Relaxed structures: Pnma Cr3C(001) on Fm-3m HoS(100)

3 cells of Cr3C(001) on 7 of HoS(100), with [1-10] along [01-3]; the film is strained by +3.8% and −1.6% in the plane and −0.7% along its normal. The learned potential PET-MAD placed the film on the substrate, for up to three pairs of terminations. DFT then relaxed up to 6 Å on each side of the interface, with the rest of the substrate held and the rest of the film rigid, and the same atoms of each slab alone.

The strained slab of Pnma Cr3C(001) alone (36 C and 108 Cr atoms), relaxed in r2SCAN+rVV10:
144
Lattice="3.8588 7.7177 0 -11.5765 3.8588 0 0 0 25.92" pbc="T T F"
C -6.781 2.408 6.751
C -1.636 3.694 6.75
C -8.068 8.839 6.751
Cr -1.371 1.81 7.462
Cr -5.132 2.799 7.48
Cr 0.013 4.086 7.48
Cr -7.225 4.232 7.469
C -8.825 5.271 7.465
Cr -2.08 5.518 7.469
C -3.68 6.558 7.465
Cr 3.065 6.804 7.469
Cr -7.803 6.955 7.462
C 1.465 7.844 7.465
Cr -2.658 8.242 7.462
Cr -6.419 9.231 7.48
Cr -9.744 3.731 8.207
Cr -4.599 5.017 8.207
Cr -10.265 6.258 8.234
Cr 0.546 6.303 8.207
Cr -5.12 7.544 8.234
Cr 0.025 8.83 8.234
Cr -2.69 3.431 8.336
Cr -9.122 8.576 8.336
Cr -3.976 9.863 8.337
C 0.069 0.76 8.545
C -6.363 5.905 8.545
C -1.218 7.191 8.545
C -4.511 2.989 9.339
C 0.634 4.275 9.339
C -5.798 9.421 9.339
Cr -0.659 2.591 9.625
Cr -6.34 3.866 9.601
Cr -1.194 5.152 9.601
Cr -8.202 5.456 9.569
Cr -3.057 6.742 9.569
Cr -7.091 7.736 9.625
Cr 2.089 8.028 9.569
Cr -1.946 9.022 9.626
Cr -7.626 10.297 9.601
Cr -10.824 4.791 10.448
Cr -5.679 6.077 10.448
Cr -0.533 7.364 10.448
Cr -3.245 1.98 10.481
Cr -8.915 3.223 10.463
Cr -3.769 4.51 10.463
Cr 1.376 5.796 10.463
Cr -9.677 7.125 10.481
Cr -4.532 8.411 10.481
C -1.962 3.626 10.792
C -8.393 8.771 10.792
C -3.248 10.057 10.792
C -9.006 5.237 11.419
C -3.861 6.523 11.419
C 1.284 7.809 11.419
Cr -1.301 1.721 11.833
Cr -5.308 2.786 11.797
Cr -0.163 4.072 11.797
Cr -7.213 4.378 11.819
Cr -2.068 5.665 11.819
Cr -7.732 6.866 11.833
Cr 3.078 6.951 11.819
Cr -2.587 8.152 11.833
Cr -6.594 9.217 11.797
Cr -2.773 3.418 12.646
Cr -9.772 3.735 12.638
Cr -4.627 5.021 12.638
Cr -10.288 6.231 12.635
Cr 0.519 6.308 12.638
Cr -5.143 7.518 12.635
Cr -9.204 8.563 12.646
Cr 0.002 8.804 12.635
Cr -4.059 9.849 12.646
C 0.002 0.739 13.015
C -6.429 5.884 13.015
C -1.284 7.171 13.015
C -4.524 2.98 13.661
C 0.621 4.266 13.661
C -5.811 9.412 13.661
Cr -0.67 2.631 14.042
Cr -6.33 3.844 14.043
Cr -1.185 5.13 14.043
Cr -8.178 5.444 14.037
Cr -3.033 6.73 14.037
Cr -7.101 7.776 14.042
Cr 2.112 8.016 14.037
Cr -1.956 9.062 14.042
Cr -7.616 10.275 14.043
Cr -3.23 2.001 14.864
Cr -8.896 3.192 14.901
Cr -3.75 4.478 14.901
Cr -10.77 4.791 14.861
Cr 1.395 5.764 14.901
Cr -5.625 6.078 14.861
Cr -9.661 7.146 14.864
Cr -0.48 7.364 14.861
Cr -4.516 8.432 14.864
C -1.941 3.639 15.264
C -8.372 8.784 15.264
C -3.227 10.071 15.264
C -9.024 5.236 15.877
C -3.879 6.523 15.877
C 1.266 7.809 15.877
Cr -1.264 1.706 16.24
Cr -5.304 2.789 16.232
Cr -0.159 4.075 16.232
Cr -7.695 6.851 16.24
Cr -2.55 8.137 16.24
Cr -6.59 9.22 16.232
Cr -7.199 4.388 16.306
Cr -2.054 5.674 16.306
Cr 3.091 6.961 16.306
Cr -2.731 3.373 17.142
Cr -9.778 3.76 17.142
Cr -4.633 5.047 17.142
Cr -10.35 6.24 17.072
Cr 0.512 6.333 17.142
Cr -5.205 7.527 17.072
Cr -9.162 8.518 17.142
Cr -0.06 8.813 17.072
Cr -4.017 9.804 17.142
C -0.032 0.787 17.544
C -6.463 5.932 17.544
C -1.318 7.218 17.544
C -4.525 2.916 18.119
C 0.62 4.202 18.119
C -5.812 9.348 18.119
Cr -6.282 3.931 18.41
Cr -1.137 5.217 18.41
Cr -8.272 5.533 18.4
Cr -3.127 6.819 18.4
Cr 2.018 8.106 18.4
Cr -7.568 10.362 18.41
Cr -0.829 2.699 18.454
Cr -7.26 7.844 18.454
Cr -2.115 9.131 18.454
Cr -8.584 3.297 18.959
Cr -3.438 4.583 18.959
Cr 1.707 5.87 18.959
Cr -3.36 1.732 19.29
Cr -10.649 5.01 19.274
Cr -5.504 6.296 19.274
Cr -9.792 6.877 19.29
Cr -0.359 7.582 19.274
Cr -4.647 8.164 19.29
